Relaxed structures from a DFT study of these cases:
- a 2-atom Rh cluster on bare α-MoO3(010)
- a single Rh adatom on bare α-MoO3(010)
- a 3-atom Rh cluster on bare α-MoO3(010)
- a 4-atom Rh cluster on bare α-MoO3(010)
- a 5-atom Rh cluster on bare α-MoO3(010)
- a 6-atom Rh cluster on bare α-MoO3(010)

They can include metastable forms and reference structures, such as a clean host or a free molecule. Learned potentials proposed many of the starting structures, and made any amorphous part.

A slab (Mo18O54Rh6), relaxed in PBEsol with the first 27 atoms held:
78
Lattice="11.0355 0 0 0 11.7096 0 0 0 24.7" pbc="T T F"
O 2.754 3.767 2
O 6.432 3.767 2
O 10.111 3.767 2
O 2.754 7.671 2
O 6.432 7.671 2
O 10.111 7.671 2
O 2.754 11.574 2
O 6.432 11.574 2
O 10.111 11.574 2
Mo 2.754 3.602 3.657
Mo 6.432 3.602 3.657
Mo 10.111 3.602 3.657
Mo 2.754 7.505 3.657
Mo 6.432 7.505 3.657
Mo 10.111 7.505 3.657
Mo 2.754 11.408 3.657
Mo 6.432 11.408 3.657
Mo 10.111 11.408 3.657
O 2.754 1.868 3.876
O 6.432 1.868 3.876
O 10.111 1.868 3.876
O 2.754 5.771 3.876
O 6.432 5.771 3.876
O 10.111 5.771 3.876
O 2.754 9.674 3.876
O 6.432 9.674 3.876
O 10.111 9.674 3.876
O 0.912 3.878 4.184
O 4.6 3.896 4.161
O 8.27 3.925 4.231
O 0.927 7.832 4.242
O 4.589 7.795 4.205
O 8.257 7.82 4.19
O 0.93 11.687 4.224
O 4.591 11.69 4.201
O 8.261 11.672 4.228
O 10.075 7.866 5.814
O 10.131 11.676 5.831
O 2.768 3.927 5.942
O 10.129 3.867 5.945
O 6.417 3.854 5.982
O 0.873 5.911 6.036
O 8.286 1.979 6.072
O 2.744 7.783 6.111
O 6.465 7.839 6.088
O 2.727 11.635 6.131
O 6.442 11.666 6.086
O 0.958 1.99 6.324
O 4.567 1.981 6.336
O 8.261 5.93 6.262
O 4.631 5.919 6.358
O 4.591 9.81 6.394
Mo 8.325 0.296 6.478
Mo 4.6 4.164 6.537
Mo 8.285 4.173 6.503
Mo 4.591 0.24 6.602
Mo 0.864 0.273 6.567
Mo 0.935 4.196 6.553
Mo 0.826 7.944 6.571
Mo 4.577 8.059 6.603
Mo 8.313 8.051 6.606
O 0.841 9.697 6.623
O 8.348 9.827 6.625
O 4.583 3.976 8.198
O 4.618 0.132 8.272
O 8.043 0.652 8.313
O 1.733 3.747 8.289
O 7.516 4.386 8.294
O 4.586 7.893 8.268
O 0.908 0.195 8.368
Rh 10.026 0.595 8.434
O 1.091 7.527 8.393
O 8.223 7.795 8.387
Rh 10.14 7.462 8.468
Rh 10.922 3.117 8.648
Rh 8.496 2.686 8.679
Rh 9.373 4.984 8.658
Rh 0.779 5.459 8.683

A slab (Mo18O54Rh6), relaxed in rev-vdW-DF2 with the first 27 atoms held:
78
Lattice="11.0355 0 0 0 11.7096 0 0 0 24.7" pbc="T T F"
O 2.754 3.767 2
O 6.432 3.767 2
O 10.111 3.767 2
O 2.754 7.671 2
O 6.432 7.671 2
O 10.111 7.671 2
O 2.754 11.574 2
O 6.432 11.574 2
O 10.111 11.574 2
Mo 2.754 3.602 3.657
Mo 6.432 3.602 3.657
Mo 10.111 3.602 3.657
Mo 2.754 7.505 3.657
Mo 6.432 7.505 3.657
Mo 10.111 7.505 3.657
Mo 2.754 11.408 3.657
Mo 6.432 11.408 3.657
Mo 10.111 11.408 3.657
O 2.754 1.868 3.876
O 6.432 1.868 3.876
O 10.111 1.868 3.876
O 2.754 5.771 3.876
O 6.432 5.771 3.876
O 10.111 5.771 3.876
O 2.754 9.674 3.876
O 6.432 9.674 3.876
O 10.111 9.674 3.876
O 0.911 3.884 4.191
O 4.6 3.9 4.185
O 8.27 3.928 4.246
O 4.59 7.801 4.228
O 8.257 7.824 4.199
O 0.93 11.69 4.234
O 4.592 11.696 4.222
O 8.261 11.672 4.247
O 0.927 7.834 4.26
O 10.071 7.863 5.853
O 10.136 11.666 5.868
O 6.418 3.838 6.026
O 2.762 3.928 5.988
O 10.13 3.855 6.002
O 8.296 1.979 6.098
O 0.856 5.908 6.102
O 2.748 7.775 6.144
O 6.47 7.835 6.135
O 6.44 11.664 6.129
O 2.726 11.623 6.167
O 8.269 5.929 6.295
O 0.953 1.988 6.355
O 4.559 1.982 6.381
O 4.638 5.916 6.396
O 4.592 9.809 6.437
Mo 8.328 0.294 6.531
Mo 0.871 0.263 6.619
Mo 0.934 4.186 6.63
Mo 4.599 4.157 6.595
Mo 8.284 4.17 6.559
Mo 0.826 7.945 6.613
Mo 4.594 0.236 6.664
Mo 8.311 8.048 6.667
Mo 4.575 8.052 6.661
O 0.841 9.707 6.661
O 8.352 9.833 6.675
O 4.618 0.135 8.342
O 4.584 3.984 8.267
O 4.576 7.892 8.336
O 0.932 0.202 8.423
O 8.014 0.626 8.367
O 1.742 3.693 8.363
O 7.509 4.42 8.353
O 1.131 7.533 8.436
Rh 10.015 0.568 8.52
O 8.215 7.796 8.452
Rh 10.164 7.475 8.553
Rh 9.382 4.993 8.746
Rh 8.453 2.685 8.76
Rh 10.915 3.09 8.75
Rh 0.823 5.44 8.784

A slab (Mo18O54Rh6), relaxed in PBEsol with the first 27 atoms held:
78
Lattice="11.0355 0 0 0 11.7096 0 0 0 24.7" pbc="T T F"
O 2.754 3.767 2
O 6.432 3.767 2
O 10.111 3.767 2
O 2.754 7.671 2
O 6.432 7.671 2
O 10.111 7.671 2
O 2.754 11.574 2
O 6.432 11.574 2
O 10.111 11.574 2
Mo 2.754 3.602 3.657
Mo 6.432 3.602 3.657
Mo 10.111 3.602 3.657
Mo 2.754 7.505 3.657
Mo 6.432 7.505 3.657
Mo 10.111 7.505 3.657
Mo 2.754 11.408 3.657
Mo 6.432 11.408 3.657
Mo 10.111 11.408 3.657
O 2.754 1.868 3.876
O 6.432 1.868 3.876
O 10.111 1.868 3.876
O 2.754 5.771 3.876
O 6.432 5.771 3.876
O 10.111 5.771 3.876
O 2.754 9.674 3.876
O 6.432 9.674 3.876
O 10.111 9.674 3.876
O 0.92 3.822 4.198
O 8.226 3.853 4.208
O 4.614 7.784 4.249
O 8.258 7.784 4.155
O 0.919 11.629 4.239
O 8.266 11.662 4.236
O 0.94 7.759 4.281
O 4.597 11.665 4.254
O 4.587 3.831 4.368
O 10.039 3.879 5.853
O 10.098 7.779 5.865
O 2.842 7.807 5.979
O 2.611 3.817 6.093
Rh 2.784 5.807 6.097
O 4.769 5.898 6.143
O 8.253 5.887 6.109
O 10.068 11.593 6.057
O 2.776 11.687 6.129
O 6.468 11.705 6.106
O 0.808 5.812 6.229
O 0.8 1.843 6.309
O 6.466 3.884 6.298
O 6.581 7.761 6.374
O 8.319 2.014 6.464
Mo 0.875 7.81 6.482
O 0.917 9.653 6.502
O 4.682 9.746 6.518
Mo 8.293 0.247 6.619
O 4.597 2.041 6.625
Mo 0.69 3.62 6.648
Mo 4.587 3.923 6.579
Mo 4.766 7.956 6.619
Mo 0.915 11.605 6.607
Mo 4.598 0.097 6.667
Mo 8.306 4.158 6.654
Mo 8.491 7.825 6.845
O 8.372 9.566 6.768
O 4.096 4.436 8.208
O 0.907 0.006 8.275
O 8.341 0.094 8.294
O 1.499 7.535 8.303
O 4.419 7.609 8.268
O 4.538 11.697 8.328
O 0.876 3.157 8.495
O 8.009 3.822 8.527
Rh 2.864 5.989 8.517
Rh 9.91 3.282 8.577
Rh 0.565 5.128 8.649
Rh 10.591 7.546 8.621
Rh 9.001 5.582 8.653
O 8.581 7.582 8.71

A slab (Mo18O54Rh6), relaxed in rev-vdW-DF2 with the first 27 atoms held:
78
Lattice="11.0355 0 0 0 11.7096 0 0 0 24.7" pbc="T T F"
O 2.754 3.767 2
O 6.432 3.767 2
O 10.111 3.767 2
O 2.754 7.671 2
O 6.432 7.671 2
O 10.111 7.671 2
O 2.754 11.574 2
O 6.432 11.574 2
O 10.111 11.574 2
Mo 2.754 3.602 3.657
Mo 6.432 3.602 3.657
Mo 10.111 3.602 3.657
Mo 2.754 7.505 3.657
Mo 6.432 7.505 3.657
Mo 10.111 7.505 3.657
Mo 2.754 11.408 3.657
Mo 6.432 11.408 3.657
Mo 10.111 11.408 3.657
O 2.754 1.868 3.876
O 6.432 1.868 3.876
O 10.111 1.868 3.876
O 2.754 5.771 3.876
O 6.432 5.771 3.876
O 10.111 5.771 3.876
O 2.754 9.674 3.876
O 6.432 9.674 3.876
O 10.111 9.674 3.876
O 0.925 3.847 4.182
O 8.229 3.865 4.196
O 4.602 7.792 4.224
O 8.264 7.797 4.152
O 0.921 11.644 4.248
O 8.267 11.674 4.23
O 0.943 7.771 4.303
O 4.593 11.677 4.258
O 4.584 3.841 4.389
O 10.039 3.866 5.9
O 10.089 7.797 5.902
O 2.86 7.812 6.035
O 2.606 3.803 6.132
O 10.065 11.582 6.09
Rh 2.763 5.809 6.157
O 4.757 5.919 6.201
O 8.272 5.888 6.163
O 2.771 11.676 6.174
O 6.474 11.686 6.153
O 0.793 1.845 6.345
O 6.467 3.891 6.311
O 0.772 5.8 6.269
O 6.587 7.765 6.346
O 8.31 2.012 6.468
Mo 0.873 7.803 6.541
O 0.917 9.654 6.545
Mo 4.588 3.887 6.636
O 4.682 9.745 6.564
Mo 4.598 0.046 6.748
Mo 8.291 0.246 6.686
O 4.607 2.027 6.679
Mo 0.681 3.626 6.733
Mo 8.305 4.155 6.721
Mo 4.773 7.934 6.712
Mo 0.914 11.61 6.67
O 8.365 9.6 6.837
Mo 8.478 7.848 6.891
O 0.9 0.009 8.345
O 4.12 4.404 8.273
O 8.358 0.158 8.374
O 1.492 7.54 8.368
O 4.522 7.648 8.388
O 4.531 11.692 8.417
O 0.878 3.116 8.57
O 7.969 3.763 8.587
Rh 2.858 5.977 8.6
Rh 9.885 3.219 8.668
Rh 10.569 7.542 8.693
Rh 0.549 5.101 8.764
Rh 8.96 5.54 8.755
O 8.535 7.572 8.752
